Relaxed point defects in RbAuSnSe3 (P4cc)

Each is one defect in a periodic cell, named by the atoms that it adds and removes. Nearby atoms may have rearranged, and its site needn't be the most stable one. Unless it was free, the lattice is the bulk crystal's, which may come from another functional.

Sn in place of one Se atom (Au16Rb16Se47Sn17, charge -1, atomic moments summing to 0.6 μB), loosely relaxed in r2SCAN+rVV10:
96
Lattice="8.4687 8.4687 0 -8.4687 8.4687 0 0 0 19.9751" pbc="T T T"
Rb 0.028 8.426 0.02
Rb 0.029 16.903 0.004
Sn 0.04 4.182 0.305
Sn -4.193 8.473 0.255
Sn 4.275 8.464 0.326
Sn 0.037 12.66 0.316
Rb -4.166 4.245 0.96
Rb -4.2 12.675 1.041
Se -5.605 7.189 2.034
Se -2.717 9.689 2.033
Se 5.737 9.759 2.04
Se 1.294 2.753 2.076
Se -1.204 5.613 2.088
Se 1.346 11.239 2.065
Se -1.208 14.078 2.117
Se 2.919 7.193 2.158
Sn -4.158 8.442 3.804
Sn -0.045 4.09 3.878
Sn 4.358 8.545 3.874
Sn 0.105 12.649 3.861
Rb -8.35 8.467 3.994
Rb 0.122 8.3 4.082
Se -1.736 2.669 5.065
Se -5.583 10.109 5.066
Se -2.756 6.858 5.177
Se 2.809 10.028 5.223
Se -1.395 11.099 5.186
Se 1.62 14.158 5.218
Se 5.858 7.049 5.269
Se 1.494 5.438 5.366
Rb -3.954 12.761 6.708
Rb -4.201 4.223 6.943
Au -2.656 8.487 6.981
Au -5.822 8.67 7.047
Au 2.777 8.427 7.06
Au 5.864 8.631 7.138
Au 0.144 11.091 7.079
Au 0.013 14.171 7.053
Au -0.335 2.128 7.177
Au -0.135 5.466 7.176
Sn 1.805 2.651 8.568
Se -5.699 6.929 8.779
Se -2.707 10.074 8.827
Se 2.812 6.862 8.925
Se -1.586 14.048 8.897
Se -1.725 5.626 9.02
Se 1.64 11.22 9.001
Se 5.63 10.124 9.062
Rb -0.048 8.382 10.042
Rb 8.309 8.332 10.068
Sn -4.255 8.526 10.147
Sn 0.001 4.144 10.262
Sn 4.143 8.509 10.347
Sn -0.007 12.646 10.309
Rb 4.221 4.367 10.994
Rb -4.236 4.34 11.095
Se -5.981 9.996 11.367
Se 1.184 5.735 12.086
Se 5.58 7.25 12.129
Se -3.009 7.412 12.091
Se 2.742 9.788 12.128
Se -1.333 11.293 12.08
Se 1.214 14.134 12.06
Se -1.358 2.853 12.161
Sn -4.538 8.868 13.749
Sn -0.031 4.296 13.833
Rb -0.03 0.084 13.923
Sn 4.166 8.525 13.909
Sn -0.064 12.732 13.856
Rb -0.115 8.483 13.975
Se 1.581 2.81 15.132
Se -5.755 7.033 15.151
Se 2.67 6.98 15.247
Se -2.767 10.156 15.194
Se 1.494 11.232 15.175
Se -1.544 14.265 15.224
Se -1.536 5.742 15.279
Se 5.699 10.018 15.273
Rb -4.294 4.294 16.795
Rb 4.227 4.285 16.862
Au 0.027 2.685 17.01
Au -2.757 8.505 16.975
Au -5.821 8.561 17.039
Au -0.086 11.159 17.029
Au 0.084 5.757 17.098
Au 5.75 8.402 17.091
Au 2.667 8.55 17.101
Au 0.061 14.244 17.059
Se -2.789 6.894 18.825
Se -1.554 2.781 18.875
Se 5.666 6.824 18.949
Se -5.654 10.099 18.938
Se -1.594 11.255 18.942
Se 1.625 14.097 18.926
Se 1.657 5.631 18.966
Se 2.826 10.088 18.98

Sn in place of one Rb atom (Au16Rb15Se48Sn17, charge +1), relaxed in r2SCAN+rVV10:
96
Lattice="8.4687 8.4687 0 -8.4687 8.4687 0 0 0 19.9751" pbc="T T T"
Rb -0.02 8.478 0.098
Sn -0.015 4.202 0.263
Sn -4.291 8.471 0.264
Sn 4.257 8.484 0.263
Sn -0.017 12.747 0.264
Rb 4.209 4.242 0.935
Rb 4.212 12.705 0.918
Se 1.305 2.721 1.974
Se -5.766 7.145 1.978
Se 5.736 9.798 1.981
Se -1.338 14.21 1.994
Se -1.273 5.549 2.114
Se 2.901 7.232 2.111
Se -2.937 9.719 2.115
Se 1.23 11.383 2.109
Sn 0.078 4.099 3.793
Sn -4.374 8.359 3.798
Sn 4.352 8.573 3.797
Sn -0.118 12.812 3.802
Sn -0.011 16.903 3.888
Rb -0.014 8.458 4.073
Se -1.294 2.378 5.148
Se 6.066 7.179 5.148
Se 1.543 5.634 5.168
Se -2.838 6.888 5.166
Se -6.097 9.731 5.155
Se 2.809 10.021 5.181
Se -1.585 11.278 5.173
Se 1.264 14.531 5.153
Rb 4.212 4.226 6.83
Rb 4.231 12.682 6.83
Au -0.053 5.593 7.003
Au 2.855 8.418 7.01
Au -2.874 8.485 6.999
Au 0.012 11.312 7.007
Au 0.169 2.506 7.097
Au -5.96 8.267 7.103
Au 5.937 8.634 7.103
Au -0.196 14.398 7.105
Se -1.612 5.563 8.873
Se 2.879 6.858 8.878
Se -2.9 10.053 8.862
Se 1.58 11.337 8.87
Se 1.64 2.774 9.016
Se -5.687 6.795 9.019
Se 5.673 10.106 9.019
Se -1.669 14.132 9.021
Rb -0.014 8.45 9.851
Rb -0.007 16.92 10.135
Sn -0.026 4.192 10.311
Sn 4.257 8.439 10.315
Sn -4.271 8.47 10.305
Sn 0.003 12.716 10.311
Rb 4.223 4.222 11.057
Rb 4.225 12.688 11.051
Se 1.24 5.668 12.029
Se -2.798 7.209 12.029
Se 2.789 9.708 12.036
Se -1.261 11.253 12.038
Se -1.282 2.805 12.107
Se 5.648 7.183 12.108
Se -5.656 9.729 12.101
Se 1.263 14.104 12.103
Sn 0.003 4.26 13.849
Sn -4.206 8.447 13.849
Rb -0.002 8.465 13.906
Sn 4.205 8.474 13.855
Sn -0.027 12.669 13.855
Rb -8.467 8.468 14.05
Se 1.571 2.78 15.174
Se -1.54 5.744 15.201
Se -5.697 6.885 15.17
Se 2.721 6.936 15.211
Se -2.727 9.99 15.207
Se 5.693 10.04 15.175
Se 1.509 11.189 15.219
Se -1.59 14.166 15.168
Rb 4.228 4.235 16.843
Rb 4.224 12.701 16.833
Au -0.027 2.715 17.011
Au 5.754 8.449 17.016
Au -5.768 8.482 17.007
Au 0.001 14.238 17.009
Au 0.034 5.802 17.059
Au -2.684 8.413 17.063
Au 2.667 8.522 17.059
Au -0.076 11.153 17.07
Se -1.618 2.802 18.86
Se 1.584 5.684 18.943
Se -2.81 6.865 18.947
Se 5.657 6.87 18.871
Se -5.688 10.073 18.855
Se 2.773 10.079 18.936
Se 1.584 14.15 18.862
Se -1.629 11.274 18.951
Rb -0.012 0.015 19.946

Sn in place of one Au atom (Au15Rb16Se48Sn17, charge +3), loosely relaxed in r2SCAN+rVV10:
96
Lattice="8.4687 8.4687 0 -8.4687 8.4687 0 0 0 19.9751" pbc="T T T"
Sn -0.067 4.261 0.062
Sn -4.25 8.529 0.237
Sn 4.23 8.479 0.272
Sn -0.017 12.694 0.336
Rb 4.144 12.647 0.898
Rb 4.216 4.277 0.954
Se 1.166 2.809 1.916
Se -1.403 5.712 1.878
Se -5.708 7.192 1.979
Se 5.68 9.769 2.044
Se 2.839 7.204 2.095
Se -2.881 9.767 2.111
Se 1.254 11.251 2.088
Se -1.283 14.107 2.11
Sn -0.287 4.148 3.521
Rb -8.367 8.395 3.806
Sn -4.269 8.353 3.751
Sn 4.285 8.491 3.829
Sn 0.015 12.685 3.868
Rb 0.03 8.413 3.99
Se 1.412 5.347 5.198
Se -2.82 6.87 5.209
Se 5.846 7.052 5.212
Se 2.772 9.997 5.191
Se -1.486 11.156 5.224
Se 1.574 14.176 5.198
Se -1.439 2.583 5.307
Se -5.612 10.102 5.453
Sn 0.81 3.054 6.482
Rb 4.13 12.647 6.94
Rb -3.887 12.861 6.941
Au -0.223 5.739 6.991
Au 2.773 8.418 7.039
Au -2.661 8.458 7.041
Au 5.839 8.656 7.053
Au 0.072 11.151 7.098
Au 0.032 14.238 7.085
Au -5.714 8.413 7.192
Se 1.541 2.801 8.91
Se -1.681 5.672 8.916
Se 2.868 6.858 8.905
Se -2.737 10.009 8.92
Se -5.649 6.814 9.008
Se 5.699 10.123 8.988
Se 1.624 11.253 8.977
Se -1.495 14.167 8.989
Rb 0.051 8.458 10.094
Rb 0.024 16.902 10.18
Sn -0.1 4.278 10.343
Sn -4.186 8.442 10.321
Sn 4.271 8.465 10.308
Sn 0.055 12.694 10.361
Rb -4.157 12.714 11.056
Rb 4.199 12.693 11.124
Se 1.286 5.635 12.028
Se -5.627 9.756 12.035
Se -1.271 2.797 12.077
Se -2.786 7.191 12.1
Se 5.675 7.203 12.085
Se 2.811 9.711 12.051
Se -1.245 11.27 12.098
Se 1.286 14.117 12.148
Sn 4.225 8.464 13.848
Sn 0.014 4.239 13.858
Sn -4.219 8.485 13.857
Sn -0.006 12.689 13.902
Rb 0.004 8.479 13.993
Rb 8.457 8.469 14.033
Se -1.58 5.721 15.142
Se 1.579 2.761 15.174
Se 2.746 6.895 15.172
Se -5.72 6.962 15.206
Se -2.735 10.03 15.206
Se 5.688 10.038 15.185
Se -1.543 14.191 15.24
Se 1.528 11.196 15.253
Rb 4.247 4.248 16.829
Rb 4.193 12.735 16.808
Au -0.057 2.695 16.974
Au 0.002 5.835 16.986
Au 5.743 8.443 17.031
Au 2.686 8.479 17.026
Au -5.767 8.559 17.039
Au -2.679 8.445 17.053
Au -0.065 11.164 17.097
Au 0.041 14.225 17.089
Se -1.686 2.786 18.789
Se 1.588 5.734 18.841
Se -2.815 6.883 18.925
Se 5.642 6.865 18.898
Se -5.68 10.144 18.895
Se 2.789 10.061 18.885
Se -1.647 11.293 18.958
Se 1.608 14.107 18.959
Rb 8.436 8.467 19.842
Rb 0.009 8.521 19.972

Sn in place of one Au atom (Au15Rb16Se48Sn17, charge +1), loosely relaxed in r2SCAN+rVV10:
96
Lattice="8.4687 8.4687 0 -8.4687 8.4687 0 0 0 19.9751" pbc="T T T"
Rb 0.049 8.454 0.146
Sn -4.145 8.494 0.226
Sn 0.029 4.262 0.305
Sn 4.239 8.454 0.296
Sn 0.055 12.639 0.297
Rb -4.182 12.708 0.928
Rb -4.166 4.235 0.98
Se 1.364 2.822 2.012
Se -5.585 7.187 1.968
Se -2.752 9.743 2.046
Se 5.701 9.746 2.014
Se -1.249 14.087 2.024
Se 2.885 7.179 2.126
Se 1.331 11.295 2.124
Se -1.206 5.614 2.164
Rb -8.4 8.43 3.554
Sn -4.203 8.451 3.756
Sn 4.322 8.511 3.836
Sn 0.157 4.181 3.867
Sn 0.019 12.731 3.852
Rb 0.045 8.458 4.075
Se -5.652 10.126 5.016
Se -1.369 2.687 5.222
Se -2.79 6.965 5.232
Se 5.852 7.031 5.231
Se 2.834 10.029 5.208
Se -1.514 11.249 5.213
Se 1.538 14.272 5.18
Se 1.593 5.687 5.3
Rb -4.241 4.24 6.823
Au -5.834 8.616 6.947
Rb -4.158 12.746 6.87
Sn -0.01 1.156 7.056
Au -0.084 5.708 7.057
Au 2.825 8.448 7.056
Au -2.831 8.575 7.056
Au 5.829 8.579 7.146
Au 0.058 11.25 7.069
Au -0.015 14.346 7.064
Se 1.374 2.751 8.877
Se -1.718 5.633 8.859
Se 2.838 6.874 8.915
Se -5.814 7.044 8.858
Se -2.895 10.144 8.92
Se 1.614 11.336 8.94
Se -1.561 14.24 8.96
Se 5.623 10.093 9.075
Rb -0.051 8.478 9.865
Sn -0.181 4.184 10.267
Sn -4.34 8.56 10.287
Sn 0.007 12.755 10.305
Sn 4.21 8.418 10.39
Rb 8.402 8.443 10.533
Rb 4.168 4.237 10.976
Rb 4.156 12.752 10.991
Se 1.168 5.637 11.953
Se -2.882 7.24 11.986
Se -1.3 11.308 12.019
Se -1.395 2.841 12.132
Se 2.766 9.745 12.069
Se -5.704 9.792 12.123
Se 1.26 14.124 12.132
Se 5.573 7.154 12.192
Sn -0.045 4.287 13.831
Sn -4.236 8.487 13.835
Rb -0.05 8.471 13.842
Sn 4.133 8.498 13.916
Sn -0.031 12.652 13.858
Rb 8.437 8.475 14.255
Se 1.544 2.832 15.157
Se -1.556 5.781 15.203
Se -5.679 6.915 15.195
Se 2.632 6.957 15.244
Se -2.737 10.04 15.156
Se 5.639 10.061 15.213
Se 1.542 11.164 15.169
Se -1.559 14.123 15.233
Rb 4.216 4.241 16.839
Rb -4.243 4.248 16.863
Au -0.018 2.789 17.028
Au 0.043 5.846 17.047
Au -5.694 8.515 17.028
Au -2.603 8.454 17.003
Au 5.689 8.458 17.044
Au -0.014 11.059 17.041
Au 2.596 8.555 17.086
Au 0.06 14.14 17.053
Se -1.577 2.854 18.906
Se 1.613 5.703 18.919
Se -2.706 6.884 18.874
Se 5.637 6.855 18.88
Se -5.599 10.1 18.879
Se -1.559 11.214 18.923
Se 1.646 14.067 18.905
Se 2.801 10.092 18.969
Rb -8.441 8.456 19.741

Sn in place of one Au atom (Au15Rb16Se48Sn17, charge +2, atomic moments summing to 0.8 μB), relaxed in r2SCAN+rVV10:
96
Lattice="8.4687 8.4687 0 -8.4687 8.4687 0 0 0 19.9751" pbc="T T T"
Sn -4.147 8.501 0.199
Rb 0.043 8.459 0.154
Sn 0.029 4.27 0.303
Sn 4.234 8.444 0.272
Sn 0.057 12.635 0.29
Rb -4.171 12.712 0.895
Rb -4.167 4.231 0.968
Se -5.598 7.185 1.931
Se 1.394 2.829 1.997
Se -2.767 9.746 2.04
Se 5.719 9.741 1.979
Se -1.251 14.087 2.014
Se 2.899 7.17 2.125
Se 1.335 11.291 2.123
Se -1.199 5.591 2.2
Rb -8.383 8.426 3.487
Sn -4.239 8.454 3.715
Sn 4.364 8.499 3.8
Sn 0.02 12.735 3.837
Sn 0.234 4.194 3.861
Rb 0.046 8.461 4.09
Se -5.684 10.136 5.002
Se -1.293 2.663 5.226
Se -2.861 6.976 5.23
Se 5.923 7.06 5.23
Se 2.902 10.01 5.209
Se -1.507 11.254 5.209
Se 1.528 14.281 5.177
Se 1.621 5.705 5.338
Rb 4.194 12.71 6.834
Au -5.889 8.641 6.943
Rb -4.118 12.758 6.856
Sn -0.007 1.204 7.045
Au -2.987 8.578 7.05
Au -0.086 5.709 7.062
Au 2.992 8.439 7.061
Au 0.063 11.269 7.064
Au -0.019 14.337 7.068
Au 5.892 8.607 7.155
Se -1.755 5.65 8.831
Se 1.273 2.704 8.866
Se 2.904 6.872 8.919
Se -5.876 7.072 8.864
Se -2.957 10.138 8.919
Se 1.615 11.339 8.939
Se -1.557 14.236 8.972
Se 5.661 10.092 9.103
Rb -0.048 8.481 9.858
Sn -0.268 4.182 10.272
Sn -4.374 8.555 10.318
Sn 0.012 12.751 10.32
Sn 4.243 8.41 10.429
Rb 8.386 8.427 10.596
Rb 4.183 4.235 11.03
Rb 4.133 12.755 11.022
Se 1.146 5.613 11.91
Se -2.89 7.242 11.985
Se -1.294 11.294 12.021
Se 2.778 9.736 12.076
Se 1.255 14.122 12.146
Se -1.431 2.837 12.153
Se 5.589 7.146 12.229
Se -5.719 9.793 12.152
Sn -0.051 4.291 13.829
Rb -0.04 8.471 13.838
Sn -4.231 8.484 13.854
Sn 4.136 8.497 13.941
Sn -0.035 12.644 13.869
Rb 8.441 8.472 14.297
Se 1.541 2.843 15.155
Se -1.554 5.795 15.194
Se -5.674 6.906 15.2
Se 2.629 6.939 15.237
Se -2.723 10.034 15.167
Se 5.64 10.071 15.222
Se 1.547 11.162 15.171
Se -1.568 14.115 15.235
Rb 4.214 4.24 16.839
Rb -4.239 4.25 16.862
Au -0.022 2.817 17.025
Au 0.042 5.858 17.043
Au -2.593 8.442 17.008
Au -5.688 8.516 17.023
Au 5.687 8.456 17.041
Au -0.013 11.052 17.04
Au 2.585 8.535 17.08
Au 0.054 14.13 17.052
Se -1.577 2.864 18.907
Se 1.605 5.72 18.921
Se 5.637 6.844 18.867
Se -2.701 6.874 18.88
Se -5.602 10.111 18.865
Se -1.558 11.211 18.921
Se 1.648 14.061 18.897
Se 2.79 10.081 18.955
Rb -8.442 8.454 19.692
